Relaxed surfaces of ZrY4N5 (C2/m)

Miller indices refer to the conventional cell with roughly a = 11.3 Å, b = 3.4 Å, c = 8.3 Å, beta = 119.5°. A slab's termination, or an adsorbate's site, needn't be the most stable one. Unless it was free, the lattice is the bulk crystal's, which may come from another functional.

A (100) slab (15 N, 12 Y and 3 Zr atoms), relaxed in r2SCAN:
30
Lattice="3.402 0 0 0 8.3609 0 0 0 31.0359" pbc="T T F"
Y 0 5.657 7.949
N 1.701 4.402 8.705
Y 0 2.81 9.66
N 0 6.616 9.858
N 1.701 1.531 10.59
Zr 1.701 5.583 10.717
Y 0 8.347 11.378
N 0 4.179 11.556
N 1.701 6.916 12.465
Y 1.701 2.761 12.598
N 0 1.438 13.624
Y 0 5.541 13.6
Y 1.701 8.353 14.493
N 1.701 4.081 14.61
Zr 0 2.768 15.518
N 0 6.948 15.518
N 1.701 1.455 16.426
Y 1.701 5.544 16.543
N 0 4.098 17.412
Y 0 8.355 17.436
Y 1.701 2.775 18.438
N 1.701 6.981 18.571
N 0 1.357 19.479
Y 0 5.549 19.658
Zr 1.701 8.314 20.319
N 1.701 4.005 20.446
N 0 7.281 21.177
Y 0 2.726 21.375
N 1.701 1.134 22.33
Y 0 8.24 23.087

A (51-2) slab (30 N, 24 Y and 6 Zr atoms), relaxed in r2SCAN:
60
Lattice="7.6191 0 0 3.032 9.7549 0 0 0 26.9804" pbc="T T F"
Y 1.967 1.99 7.714
N 4.958 9.634 8.168
Y 5.092 7.267 8.424
N 7.668 2.131 8.671
N 5.139 4.965 8.894
Y 5.476 2.632 9.062
Zr 10.628 9.751 9.108
N 3.033 7.452 9.246
N 5.467 0.093 9.609
Y 3.012 5.005 9.567
N 2.913 2.603 9.733
Y 8.444 7.499 10.001
Y 3.136 0.215 10.198
N 8.45 5.039 10.513
N 6.102 7.607 10.503
Zr 8.366 2.808 10.674
Y 6.127 5.244 10.943
N 0.735 0.379 11.028
N 6.171 2.865 11.315
Y 3.808 7.703 11.496
N 3.701 5.337 11.811
Y 6.08 0.492 11.865
Y 3.816 2.958 12.138
N 9.139 7.765 12.223
N 3.809 0.59 12.542
Zr 9.133 5.444 12.549
N 1.503 3.128 12.82
Y 6.849 7.964 12.945
Y 1.531 0.7 13.294
N 6.918 5.575 13.272
Y 6.854 3.195 13.687
N 4.499 8.076 13.708
Y 4.568 5.686 14.035
N 6.882 0.767 14.16
N 4.576 3.306 14.439
Zr 9.903 8.206 14.432
Y 4.569 0.938 14.842
N 2.277 5.885 14.757
Y 2.305 3.404 15.116
N 7.716 8.314 15.169
Y 7.608 5.948 15.485
N 2.214 1.03 15.665
N 7.649 3.517 15.952
Y 5.29 8.407 16.037
Zr 7.638 1.087 16.306
N 5.315 6.043 16.477
N 2.967 8.611 16.467
Y 5.249 3.68 16.782
Y 2.973 6.151 16.979
N 5.472 1.293 17.248
N 2.918 3.802 17.372
Y 8.405 8.645 17.413
N 8.383 6.199 17.734
Y 2.909 1.264 17.919
Zr 8.407 3.9 17.873
N 6.278 8.686 18.086
N 0.716 1.765 18.309
Y 6.325 6.383 18.556
N 6.459 4.017 18.813
Y 6.418 1.905 19.266

A (110) slab (20 N, 16 Y and 4 Zr atoms), relaxed in r2SCAN:
40
Lattice="5.9083 0 0 -1.951 7.3651 0 0 0 28.8019" pbc="T T F"
Y -0.111 2.843 7.797
N 0.775 0.988 8.542
Y -0.125 6.354 8.99
N 4.158 2.347 9.078
N 0.77 4.147 9.407
Zr 5.044 0.579 9.857
Y 2.117 2.152 10.054
N 4.029 5.945 10.295
Y 4.92 3.716 10.85
N 1.077 7.351 10.774
Y 2.005 5.262 11.417
N -0.098 1.523 11.558
N 2.974 3.086 12.123
Y -0.907 6.855 12.227
N 0.043 4.735 12.777
Zr 3.95 1.054 12.878
Y 0.998 2.632 13.401
N 2.938 6.397 13.41
N 2.094 0.583 14.116
Y 3.934 4.22 14.072
N 4.826 2.049 14.685
Y 1.034 5.776 14.73
N 2.03 3.599 15.392
Y -1.938 7.364 15.401
Zr 2.969 1.577 15.924
N -0.983 5.261 16.025
Y -0.033 3.141 16.575
N 1.994 6.91 16.678
N 1.109 1.109 17.244
Y 2.963 4.734 17.385
N 3.892 2.645 18.027
Y 0.048 6.281 17.952
N 0.939 4.052 18.507
Y 4.802 0.479 18.748
Zr 1.875 2.052 18.945
N 4.198 5.85 19.395
N 2.761 0.284 19.723
Y -0.815 3.642 19.812
N 0.236 1.643 20.26
Y -0.829 7.154 21.005

A (51-4) slab (35 N, 28 Y and 7 Zr atoms), relaxed in r2SCAN:
70
Lattice="9.011 0 0 -3.8584 9.4585 0 0 0 27.1041" pbc="T T F"
Y 2.37 5.026 7.7
N 4.04 6.292 8.255
Y -3.079 7.687 8.326
N 3.506 3.352 8.436
N -1.212 9.081 8.731
Y 4.366 1.24 8.927
Zr 5.206 4.531 8.948
N -2.004 5.909 9.044
N 6.386 2.69 9.346
Y 0.044 7.359 9.313
Y -0.657 3.993 9.631
N 1.441 5.428 9.769
N 1.95 8.707 9.8
Y 7.638 0.761 9.966
Zr 3.231 6.928 10.219
N 0.545 2.131 10.365
N 5.081 8.207 10.45
Y 2.543 3.448 10.595
Y 1.886 0.193 10.823
N 4.544 4.909 10.905
N 3.872 1.498 11.27
Y -2.511 6.304 11.325
Y 5.785 2.933 11.645
N -0.523 7.713 11.582
N -1.245 4.384 11.899
Zr 1.27 9.081 11.899
N 7.025 0.975 12.177
Y 0.694 5.759 12.26
N 2.576 7.218 12.455
Y 0.032 2.445 12.58
Y 4.502 8.564 12.872
N 1.976 3.786 12.992
N 1.399 0.559 13.233
Y 3.866 5.222 13.218
Zr 3.236 1.907 13.552
N 5.813 6.637 13.552
N 5.073 3.256 13.872
Y -1.252 8.051 13.886
N 4.497 0.028 14.112
Y -1.888 4.709 14.233
Y 6.441 1.369 14.525
N 0.039 6.056 14.649
Y 1.92 7.514 14.844
N -0.552 2.84 14.927
Zr 1.345 4.193 15.205
N 3.859 8.889 15.205
Y 0.688 0.882 15.459
N 3.137 5.56 15.522
N 2.601 2.317 15.834
Y 5.125 6.969 15.779
N -1.93 8.364 16.199
Y 4.587 3.622 16.281
Y 3.93 0.366 16.509
N 5.928 1.684 16.739
N 6.545 5.066 16.654
Zr -0.616 6.345 16.885
Y -1.166 3.053 17.138
N 0.665 4.567 17.304
N 1.174 7.845 17.335
Y 3.271 9.28 17.473
N 0.087 1.125 17.758
Y 2.57 5.914 17.791
N 4.618 7.364 18.06
Y 2.106 2.575 18.177
Zr -2.591 8.742 18.156
N 3.826 4.192 18.373
N 2.967 0.463 18.668
Y 5.693 5.586 18.778
N -1.426 6.981 18.849
Y 0.245 8.247 19.404
